Relaxed surfaces of RbHf2Sc2Y2B10O2 (P-6m2)

Miller indices refer to the conventional cell with roughly a = 3.2 Å, c = 24.5 Å. A slab's termination, or an adsorbate's site, needn't be the most stable one. Unless it was free, the lattice is the bulk crystal's, which may come from another functional.

A (0001) slab (20 B, 4 Hf, 4 O, 2 Rb, 4 Sc and 4 Y atoms), relaxed in r2SCAN:
38
Lattice="3.2155 0 0 0 5.5694 0 0 0 40.4464" pbc="T T F"
Rb 1.608 0.801 8.034
O 0 1.812 10.075
O 1.608 4.695 10.166
Y 1.608 2.798 11.188
Y 0 0.004 11.338
B 1.608 0.947 13.303
B 0 1.873 13.313
B 0 3.71 13.289
B 1.608 4.64 13.333
Sc 0 0.006 15.013
Sc 1.608 2.793 15.015
B 1.608 0.935 16.787
B 0 1.864 16.783
B 0 3.72 16.784
B 1.608 4.649 16.786
Hf 0 0.007 18.518
Hf 1.608 2.792 18.519
B 1.608 0.935 20.224
B 0 1.864 20.222
B 0 3.719 20.222
B 1.608 4.649 20.224
Hf 0 0.007 21.928
Hf 1.608 2.792 21.929
B 1.608 0.935 23.662
B 0 1.864 23.66
B 0 3.72 23.66
B 1.608 4.648 23.663
Sc 0 0.009 25.431
Sc 1.608 2.791 25.433
B 0 1.855 27.114
B 0 3.732 27.143
B 1.608 4.658 27.134
B 1.608 0.925 27.157
Y 1.608 2.789 29.108
Y 0 0.014 29.258
O 0 1.91 30.28
O 1.608 4.596 30.372
Rb 0 3.586 32.413

A (10-12) slab (40 B, 8 Hf, 8 O, 4 Rb, 8 Sc and 8 Y atoms), relaxed in r2SCAN with the first 31 atoms held:
76
Lattice="3.2155 0 0 0 25.1703 0 0 0 28.4287" pbc="T T F"
Hf 0 22.275 12.099
B 0 5.916 12.194
B 1.608 2.326 12.332
B 1.608 20.379 12.62
B 0 16.763 12.752
Hf 0 0.43 12.853
O 0 9.083 12.913
B 1.608 5.737 13.106
Y 1.608 14.627 13.219
B 1.608 23.733 13.381
B 0 20.174 13.526
Sc 0 3.844 13.628
O 0 13.211 13.85
Sc 1.608 18.246 14.04
B 1.608 1.916 14.142
Rb 1.608 10.942 14.287
B 0 23.527 14.287
Y 0 7.463 14.449
B 0 16.379 14.568
Hf 1.608 21.659 14.815
B 1.608 5.3 14.91
B 0 1.71 15.047
B 0 19.763 15.336
B 1.608 16.147 15.468
O 1.608 8.467 15.629
Hf 1.608 24.985 15.569
B 0 5.121 15.821
Y 0 14.011 15.935
B 0 23.116 16.097
B 1.608 19.558 16.241
Sc 1.608 3.228 16.344
B 1.608 24.864 8.377
Y 0 8.265 8.674
Sc 1.608 19.433 8.72
B 0 24.751 8.863
B 0 17.833 9.348
Hf 1.608 22.836 9.498
B 1.608 6.499 9.654
O 1.608 9.434 9.757
B 0 20.971 9.987
B 1.608 17.519 10.122
Hf 1.608 1.044 10.248
B 0 6.304 10.381
Y 0 15.432 10.377
Rb 0 11.662 10.694
B 0 24.34 10.698
B 1.608 20.787 10.848
O 1.608 14.031 10.906
Sc 1.608 4.449 10.966
Sc 0 18.905 11.424
B 0 2.521 11.485
B 1.608 24.138 11.594
Y 1.608 8.16 11.651
B 1.608 17.025 11.875
O 1.608 12.647 16.727
B 0 1.32 16.84
Sc 0 17.586 16.761
B 1.608 22.939 16.959
Rb 0 10.361 17.13
B 1.608 15.724 17.336
Hf 0 21.107 17.416
Y 1.608 7.002 17.525
B 0 4.714 17.586
B 1.608 1.143 17.734
B 0 15.431 17.952
B 1.608 19.241 18.094
Hf 0 24.418 18.166
B 1.608 4.428 18.325
O 0 8.063 18.501
B 0 19.126 18.57
Y 1.608 13.299 18.857
Sc 0 2.797 19.035
O 0 11.993 19.481
B 1.608 0.704 19.572
B 0 0.627 20.029
Rb 1.608 9.697 20.251

A (10-13) slab (40 B, 8 Hf, 8 O, 4 Rb, 8 Sc and 8 Y atoms), relaxed in r2SCAN with the first 33 atoms held:
76
Lattice="3.2155 0 0 1.6077 25.9291 0 0 0 28.6417" pbc="T T F"
Y 3.215 14.797 12.107
B 3.215 20.58 12.114
B 1.608 1.76 12.573
Y 1.608 7.543 12.58
O 1.608 13.323 12.586
B 3.215 5.344 12.812
Rb 3.215 11.021 12.783
Hf 1.608 25.749 12.893
B 1.608 20.281 12.993
B 3.215 23.836 13.222
Sc 3.215 18.31 13.303
B 1.608 16.398 13.633
B 1.608 5.071 13.7
O 3.215 8.419 13.859
Sc 3.215 3.133 14.021
B 1.608 23.537 14.101
B 1.608 1.162 14.33
Hf 3.215 21.623 14.431
B 3.215 16.073 14.503
Y 1.608 13.9 14.743
B 1.608 19.683 14.751
B 3.215 0.863 15.209
Y 3.215 6.646 15.216
O 3.215 12.426 15.222
B 1.608 4.447 15.448
Rb 1.608 10.123 15.419
Hf 3.215 24.852 15.529
B 3.215 19.384 15.63
Sc 1.608 17.413 15.939
B 1.608 22.938 15.859
B 3.215 4.174 16.336
B 3.215 15.501 16.269
O 1.608 7.522 16.495
B 3.215 25.366 8.337
B 1.608 25.215 8.801
Sc 3.215 4.745 8.852
B 1.608 3.014 9.336
Hf 3.215 23.202 9.264
B 1.608 21.497 9.693
Y 3.215 8.248 9.756
B 3.215 2.653 10.018
B 1.608 6.122 10.228
Hf 1.608 0.732 10.296
B 3.215 21.126 10.419
Sc 1.608 19.103 10.647
B 1.608 24.683 10.608
O 1.608 9.142 10.912
B 3.215 5.966 11.062
B 3.215 17.34 11.185
Sc 1.608 4.025 11.488
B 3.215 24.393 11.475
B 3.215 2.037 11.741
B 1.608 16.981 11.891
Hf 1.608 22.5 11.875
Sc 1.608 2.173 16.629
B 3.215 22.64 16.713
B 3.215 0.229 16.941
Hf 1.608 20.707 16.98
B 1.608 15.22 17.121
B 3.215 18.815 17.392
Y 3.215 12.991 17.455
B 3.215 25.767 17.701
B 1.608 18.474 18.044
Hf 1.608 24.066 18.029
B 3.215 3.667 18.128
O 1.608 11.598 18.116
Y 1.608 6.098 18.292
Rb 3.215 9.383 18.259
B 1.608 3.557 18.525
Sc 3.215 16.602 18.574
B 1.608 14.658 18.964
O 3.215 6.993 19.395
B 3.215 14.291 19.573
Y 1.608 12.128 20.319
O 3.215 10.743 20.789
Rb 1.608 8.452 21.342

A (10-10) slab (40 B, 8 Hf, 8 O, 4 Rb, 8 Sc and 8 Y atoms), relaxed in r2SCAN with the first 26 atoms held:
76
Lattice="3.2155 0 0 0 24.5464 0 0 0 26.1106" pbc="T T F"
B 0 0 11.663
B 0 3.439 11.663
B 0 6.909 11.663
O 0 10.157 11.663
O 0 14.39 11.663
B 0 17.637 11.663
B 0 21.107 11.663
B 1.608 0 12.591
B 1.608 3.438 12.591
B 1.608 6.936 12.591
Rb 1.608 12.273 12.591
B 1.608 17.61 12.591
B 1.608 21.108 12.591
Hf 0 1.705 13.519
Sc 0 5.205 13.519
Y 0 8.916 13.519
Y 0 15.63 13.519
Sc 0 19.341 13.519
Hf 0 22.841 13.519
B 1.608 0 14.448
B 1.608 3.439 14.448
B 1.608 6.909 14.448
O 1.608 10.157 14.448
O 1.608 14.39 14.448
B 1.608 17.637 14.448
B 1.608 21.107 14.448
Y 0 8.548 7.728
Y 0 15.999 7.728
Hf 0 1.685 8.143
Sc 0 5.113 8.108
Sc 0 19.434 8.108
Hf 0 22.861 8.143
O 1.608 9.851 8.461
O 1.608 14.695 8.461
Rb 0 12.273 8.607
B 1.608 6.773 8.931
B 1.608 17.773 8.931
B 1.608 0 8.951
B 1.608 3.379 8.965
B 1.608 21.167 8.965
B 0 6.92 9.808
B 0 17.627 9.808
B 0 0 9.863
B 0 3.398 9.864
B 0 21.148 9.864
Y 1.608 8.966 10.61
Y 1.608 15.58 10.61
Hf 1.608 1.686 10.79
Sc 1.608 5.183 10.76
Sc 1.608 19.364 10.76
Hf 1.608 22.861 10.79
B 0 0 15.344
B 0 3.462 15.341
B 0 6.998 15.346
B 0 17.549 15.346
B 0 21.084 15.341
Rb 0 12.273 15.387
Hf 1.608 1.709 16.225
Sc 1.608 5.207 16.193
Sc 1.608 19.339 16.193
Hf 1.608 22.838 16.225
Y 1.608 9.301 16.583
Y 1.608 15.246 16.583
B 0 0 17.236
B 0 3.446 17.225
B 0 7.015 17.234
B 0 17.532 17.234
B 0 21.1 17.225
O 0 10.47 17.36
O 0 14.076 17.36
B 1.608 3.447 17.73
B 1.608 7.004 17.664
B 1.608 17.542 17.664
B 1.608 21.1 17.73
B 1.608 0 17.762
Rb 1.608 12.273 18.824

A (10-11) slab (40 B, 8 Hf, 8 O, 4 Rb, 8 Sc and 8 Y atoms), relaxed in r2SCAN with the first 34 atoms held:
76
Lattice="3.2155 0 0 1.6077 24.7039 0 0 0 29.2736" pbc="T T F"
O 3.215 13.879 12.339
B 1.608 6.369 12.421
Hf 1.608 22.382 12.369
B 3.215 17.107 12.705
Hf 3.215 1.066 12.754
Rb 1.608 11.672 13.023
Sc 3.215 4.544 13.148
B 3.215 20.554 13.096
B 3.215 23.971 13.484
Y 3.215 8.231 13.567
B 1.608 16.975 13.624
B 1.608 2.685 13.872
B 1.608 20.45 14.019
B 1.608 6.133 14.263
Y 3.215 14.903 14.323
B 1.608 23.867 14.406
O 1.608 9.36 14.629
Sc 3.215 18.59 14.742
B 3.215 2.579 14.794
O 1.608 13.566 15.106
Hf 3.215 22.068 15.136
B 3.215 6.055 15.188
Hf 1.608 0.752 15.521
B 1.608 16.793 15.472
Rb 3.215 11.358 15.79
Sc 1.608 4.23 15.915
B 1.608 20.24 15.863
Y 1.608 7.917 16.334
B 1.608 23.658 16.251
B 3.215 16.661 16.391
B 3.215 2.371 16.639
B 3.215 20.136 16.786
B 3.215 5.819 17.03
Y 1.608 14.589 17.09
B 3.215 24.544 8.392
B 1.608 24.484 8.889
Sc 3.215 19.127 9.338
Hf 3.215 22.643 9.72
Hf 1.608 1.383 10.108
B 1.608 17.57 10.135
B 1.608 20.83 10.412
Sc 1.608 4.816 10.525
Y 1.608 8.349 10.664
B 1.608 24.274 10.752
B 3.215 17.339 10.917
B 3.215 3.005 11.18
B 3.215 20.748 11.289
B 3.215 6.356 11.544
Y 1.608 15.265 11.492
O 3.215 9.456 11.607
B 3.215 24.173 11.665
B 1.608 2.895 12.07
Sc 1.608 18.927 12.063
B 3.215 23.556 17.114
B 1.608 2.269 17.53
O 3.215 9.025 17.474
Sc 1.608 18.236 17.515
Hf 1.608 21.799 17.779
B 1.608 5.793 17.923
O 3.215 13.333 18.043
Hf 3.215 0.424 18.158
B 3.215 16.453 18.279
Sc 3.215 3.893 18.603
Rb 1.608 11.209 18.713
B 3.215 20.025 18.663
B 1.608 16.234 18.935
B 1.608 19.959 19.149
B 1.608 1.962 19.403
Y 3.215 8.042 19.497
B 1.608 5.641 19.794
B 3.215 1.926 19.889
Y 3.215 14.29 20.083
B 3.215 5.593 20.21
O 1.608 9.143 20.389
O 1.608 13.058 20.869
Rb 3.215 10.98 21.955
